Relaxed surfaces of NiIr2Pt6 (Immm)

Miller indices refer to the conventional cell with roughly a = 8.1 Å, b = 8.3 Å, c = 3.9 Å. A slab's termination, or an adsorbate's site, needn't be the most stable one. Unless it was free, the lattice is the bulk crystal's, which may come from another functional.

A (031) slab (8 Ir, 4 Ni and 24 Pt atoms, net moment 13.4 μB), relaxed in r2SCAN:
36
Lattice="8.2282 0 0 -4.1038 7.1318 0 0 0 21.1131" pbc="T T F"
Pt 1.349 0.785 7.231
Pt 6.823 0.813 7.174
Pt -0.086 3.227 7.168
Pt 2.711 3.19 7.201
Ni -1.395 5.565 7.198
Pt 1.285 5.597 7.168
Pt 4.117 5.57 7.231
Ir 4.13 0.851 7.275
Ir 5.446 3.127 7.275
Ni 8.217 0.007 9.421
Pt -2.741 4.782 9.405
Pt -0.006 4.762 9.438
Pt -1.388 7.122 9.405
Pt 5.507 0.012 9.496
Ir 1.38 2.386 9.455
Pt 4.113 2.38 9.5
Pt 6.86 2.352 9.496
Ir 2.744 4.745 9.455
Pt -0.004 1.564 11.617
Pt -2.714 6.328 11.613
Pt 2.767 6.356 11.617
Pt 2.787 1.586 11.708
Ni 5.514 1.569 11.692
Pt 1.405 3.946 11.675
Pt 4.14 3.926 11.708
Ir -1.345 3.963 11.658
Ir 0.019 6.322 11.658
Ir 1.372 0.725 13.838
Ir 4.181 5.581 13.838
Pt 4.153 0.791 13.882
Pt 6.908 0.763 13.939
Pt 0.114 3.111 13.945
Ni 2.794 3.143 13.915
Pt 5.511 3.137 13.882
Pt -1.313 5.518 13.912
Pt 1.485 5.481 13.945

A (031) slab with H added as an adsorbate (1 H, 8 Ir, 4 Ni and 24 Pt atoms, net moment 12.7 μB), relaxed in r2SCAN with the first 18 atoms held:
37
Lattice="8.2282 0 0 -4.1038 7.1318 0 0 0 21.1131" pbc="T T F"
Pt 6.823 0.813 5.924
Pt -0.086 3.227 5.918
Ni -1.395 5.565 5.948
Pt 1.285 5.597 5.918
Pt 1.349 0.785 5.981
Ir 4.13 0.851 6.025
Ir 5.446 3.127 6.025
Pt 2.711 3.19 5.951
Pt 4.117 5.57 5.981
Pt 5.507 0.012 8.246
Ni 8.217 0.007 8.171
Ir 1.38 2.386 8.205
Pt 6.86 2.352 8.246
Ir 2.744 4.745 8.205
Pt -2.741 4.782 8.155
Pt -0.006 4.762 8.188
Pt -1.388 7.122 8.155
Pt 4.113 2.38 8.25
Pt -0.008 1.552 10.361
Ni 5.509 1.561 10.446
Pt 1.403 3.938 10.428
Ir -1.354 3.956 10.403
Pt -2.72 6.32 10.369
Ir 0.022 6.313 10.415
Pt 2.766 6.343 10.373
Pt 2.779 1.581 10.461
Pt 4.135 3.931 10.462
Ir 1.364 0.716 12.583
Pt 4.14 0.783 12.634
Pt 5.509 3.116 12.622
Pt 6.901 0.75 12.683
Pt 0.099 3.099 12.688
Ni 2.775 3.123 12.667
Pt -1.318 5.505 12.652
Pt 1.465 5.475 12.689
Ir 4.18 5.565 12.68
H 4.083 5.449 14.245

A (031) slab with H added as an adsorbate (1 H, 8 Ir, 4 Ni and 24 Pt atoms, net moment 12.8 μB), relaxed in r2SCAN with the first 18 atoms held:
37
Lattice="8.2282 0 0 -4.1038 7.1318 0 0 0 21.1131" pbc="T T F"
Pt 6.823 0.813 5.924
Pt -0.086 3.227 5.918
Ni -1.395 5.565 5.948
Pt 1.285 5.597 5.918
Pt 1.349 0.785 5.981
Ir 4.13 0.851 6.025
Ir 5.446 3.127 6.025
Pt 2.711 3.19 5.951
Pt 4.117 5.57 5.981
Pt 5.507 0.012 8.246
Ni 8.217 0.007 8.171
Ir 1.38 2.386 8.205
Pt 6.86 2.352 8.246
Ir 2.744 4.745 8.205
Pt -2.741 4.782 8.155
Pt -0.006 4.762 8.188
Pt -1.388 7.122 8.155
Pt 4.113 2.38 8.25
Pt 0.004 1.581 10.381
Ni 5.515 1.589 10.441
Ir -1.338 3.967 10.413
Pt 1.404 3.962 10.433
Pt -2.713 6.343 10.359
Ir 0.02 6.34 10.401
Pt 2.776 6.369 10.358
Pt 2.778 1.597 10.458
Pt 4.14 3.94 10.458
Ir 1.382 0.734 12.633
Pt 4.165 0.825 12.622
Pt 5.497 3.179 12.642
Ir 4.172 5.61 12.592
Pt 6.892 0.79 12.675
Pt 0.075 3.177 12.732
Ni 2.836 3.215 12.659
Pt 1.482 5.534 12.686
Pt -1.314 5.554 12.65
H 1.159 2.046 13.712

A (031) slab with O added as an adsorbate (8 Ir, 4 Ni, 1 O and 24 Pt atoms, net moment 10.9 μB), relaxed in r2SCAN with the first 18 atoms held:
37
Lattice="8.2282 0 0 -4.1038 7.1318 0 0 0 21.1131" pbc="T T F"
Pt 6.823 0.813 5.924
Pt -0.086 3.227 5.918
Ni -1.395 5.565 5.948
Pt 1.285 5.597 5.918
Pt 1.349 0.785 5.981
Ir 4.13 0.851 6.025
Ir 5.446 3.127 6.025
Pt 2.711 3.19 5.951
Pt 4.117 5.57 5.981
Pt 5.507 0.012 8.246
Ni 8.217 0.007 8.171
Ir 1.38 2.386 8.205
Pt 6.86 2.352 8.246
Ir 2.744 4.745 8.205
Pt -2.741 4.782 8.155
Pt -0.006 4.762 8.188
Pt -1.388 7.122 8.155
Pt 4.113 2.38 8.25
Pt 2.782 6.364 10.349
Pt 0.001 1.575 10.374
Ni 5.527 1.596 10.425
Ir -1.328 3.961 10.42
Pt 1.408 3.952 10.436
Ir 0.027 6.333 10.401
Pt -2.705 6.358 10.38
Pt 2.787 1.591 10.46
Pt 4.141 3.937 10.46
Pt 4.225 0.797 12.599
Pt 5.513 3.174 12.643
Ir 4.187 5.602 12.591
Ir 1.434 0.666 12.673
Pt 6.907 0.777 12.672
Pt -0.002 3.22 12.744
Ni 2.886 3.203 12.665
Pt -1.316 5.547 12.67
Pt 1.497 5.54 12.675
O 1.57 2.3 13.692
